Relaxed surfaces of Bi6TeO12 (R-3)

Miller indices refer to the conventional cell with roughly a = 10.4 Å, c = 9.5 Å. A slab's termination, or an adsorbate's site, needn't be the most stable one. Unless it was free, the lattice is the bulk crystal's, which may come from another functional.

A (14-50) slab (36 Bi, 72 O and 6 Te atoms), relaxed in r2SCAN+rVV10:
114
Lattice="9.3257 0 0 3.1086 15.8934 0 0 0 28.2756" pbc="T T F"
Bi 3.257 2.418 7.434
Bi 6.37 4.537 7.477
O 5.82 2.553 7.681
O 3.732 4.406 7.677
O 8.383 4.224 8.048
O 1.26 2.615 8.125
Bi 6.325 1.17 9.274
O 3.755 1.52 9.253
O 5.811 5.338 9.31
Bi 3.317 5.683 9.338
Bi 3.208 12.64 9.326
Bi 6.169 14.784 9.296
Te 9.467 3.458 9.412
O 1.248 5.048 9.501
O 8.379 1.862 9.555
O 5.695 12.754 9.618
O 3.706 14.636 9.554
O 10.496 12.912 9.928
O 8.242 14.503 9.884
O 8.384 4.339 10.8
O 5.833 2.382 10.934
O 1.158 2.676 10.898
O 3.768 4.39 10.932
Bi 9.283 6.833 11.133
Bi 0.135 0.087 11.207
Bi 2.9 9.111 11.225
Bi 6.252 11.37 11.156
O 3.629 11.712 11.153
Te 9.358 13.7 11.23
O 10.413 15.36 11.195
O 5.777 15.634 11.19
Bi 3.308 2.24 11.291
Bi 6.218 4.603 11.299
O 8.305 12.084 11.345
O 2.571 7 11.462
O 9.866 8.902 11.526
O 7.185 7.043 11.83
O 5.006 8.777 11.788
O 8.3 14.555 12.629
O 10.421 12.987 12.712
O 5.795 12.573 12.838
O 3.737 14.557 12.84
O 9.755 6.038 13.021
O 7.233 9.603 13.026
Bi 6.385 1.112 13.135
Bi 2.969 5.685 13.122
Te 6.126 7.994 13.135
O 2.532 9.916 13.117
Bi 9.373 10.261 13.093
Bi 9.305 3.379 13.204
Bi 3.201 12.494 13.173
Bi 6.141 14.752 13.199
O 5.06 6.364 13.261
O 8.844 1.266 13.455
O 6.824 3.234 13.499
O 4.22 1.335 13.737
O 2.124 2.913 13.68
O 5.106 8.882 14.539
O 7.202 7.304 14.596
O 2.502 6.983 14.777
O 9.808 8.951 14.821
O 4.265 3.853 15.015
Te 3.2 2.223 15.14
Bi 9.347 6.839 15.071
Bi 2.941 9.105 15.141
Bi 6.294 11.359 15.076
Bi 9.233 13.617 15.102
O 6.794 0.301 15.158
O 2.093 0.614 15.249
Bi 6.357 4.532 15.154
Bi 12.387 15.849 15.183
O 8.896 4.18 15.254
O 8.697 11.554 15.436
O 6.639 13.537 15.438
O 4.134 11.555 15.646
O 11.339 13.123 15.564
O 2.141 3.175 16.446
O 4.32 1.441 16.488
O 8.785 1.315 16.75
O 6.755 3.217 16.814
O 4.129 14.027 16.931
Bi 3.107 5.614 16.976
Bi 6.018 7.977 16.984
Te 3.077 12.411 17.045
Bi 6.426 1.106 17.051
Bi 9.368 3.384 17.142
Bi 9.191 10.13 17.068
O 6.657 10.477 17.085
O 11.347 10.751 17.08
O 8.805 14.399 17.122
Bi 6.183 14.741 17.119
O 5.557 5.827 17.344
O 3.492 7.835 17.341
O 8.167 7.541 17.377
O 10.268 5.878 17.475
O 11.263 13.199 18.348
O 4.193 11.607 18.392
O 10.272 8.355 18.721
O 8.728 11.474 18.722
O 6.739 13.356 18.658
O 8.078 5.169 18.775
Bi 6.009 4.534 18.937
Te 9.184 6.759 18.863
Bi 9.226 13.471 18.95
O 3.515 4.879 18.966
O 5.571 8.697 19.022
Bi 3.001 9.048 19.002
Bi 6.265 11.326 18.98
O 10.268 5.993 20.228
O 8.066 7.603 20.15
O 5.594 5.812 20.598
O 3.505 7.664 20.594
Bi 2.956 5.68 20.799
Bi 6.069 7.799 20.842

A (10-10) slab (24 Bi, 48 O and 4 Te atoms), relaxed in r2SCAN+rVV10:
76
Lattice="9.3257 0 0 0 10.4047 0 0 0 27.7926" pbc="T T F"
Bi 6.326 5.959 7.45
O 3.682 5.867 7.674
Bi 3.207 3.87 7.807
O 5.769 4.049 8.02
O 8.339 5.776 8.076
O 1.208 4.19 8.45
O 5.758 7.086 9.102
Bi 3.276 7.43 9.072
O 1.209 6.833 9.36
Te 0.091 5.26 9.558
Bi 6.254 2.986 9.848
O 3.704 3.331 9.766
O 8.315 3.721 9.971
Bi 2.909 0.773 10.291
O 0.575 0.617 10.62
Bi 9.287 8.93 10.631
O 8.344 6.386 10.763
O 5.013 0.539 10.906
O 3.719 6.465 10.888
O 2.596 9.15 10.913
O 1.103 4.753 11.165
Bi 6.189 6.75 11.193
O 5.79 4.494 11.261
O 7.194 9.244 11.282
Bi 3.256 4.426 11.639
Bi 0.062 2.257 11.916
O 7.232 1.575 11.958
O 2.572 1.956 11.999
Te 6.129 0.023 12.378
O 0.454 8.518 12.631
Bi 2.972 8.171 12.797
O 5.076 8.841 12.8
Bi 9.296 5.925 13.289
O 5.091 1.138 13.595
Bi 6.374 3.705 13.641
O 6.786 5.837 13.606
O 2.116 5.566 13.845
O 0.523 1.269 13.852
O 8.803 3.933 13.94
O 7.21 10.041 13.948
Bi 2.952 1.498 14.151
O 4.235 4.065 14.198
O 2.54 9.77 14.187
Bi 0.029 9.682 14.504
O 4.25 6.766 14.992
Bi 6.353 7.436 14.995
O 8.872 7.089 15.162
Te 3.197 5.179 15.415
O 6.753 3.246 15.794
O 2.093 3.627 15.835
Bi 9.263 2.946 15.876
Bi 6.069 0.777 16.154
O 3.535 0.708 16.531
O 2.131 6.363 16.51
O 8.222 0.449 16.628
Bi 3.137 8.857 16.599
O 4.313 4.663 16.887
O 6.73 6.457 16.879
O 5.606 9.142 16.905
O 0.982 9.221 17.029
O 8.751 4.585 17.173
Bi 0.038 6.677 17.161
Bi 6.417 4.429 17.501
O 1.011 1.481 17.821
Bi 3.072 2.217 17.945
O 5.622 1.872 18.027
Te 9.234 10.347 18.235
O 8.117 8.774 18.432
Bi 6.05 8.177 18.721
O 3.567 8.521 18.691
O 8.117 1.012 19.343
O 0.987 9.831 19.717
O 3.557 1.153 19.772
Bi 6.119 1.332 19.985
O 5.644 9.74 20.119
Bi 3 9.648 20.342
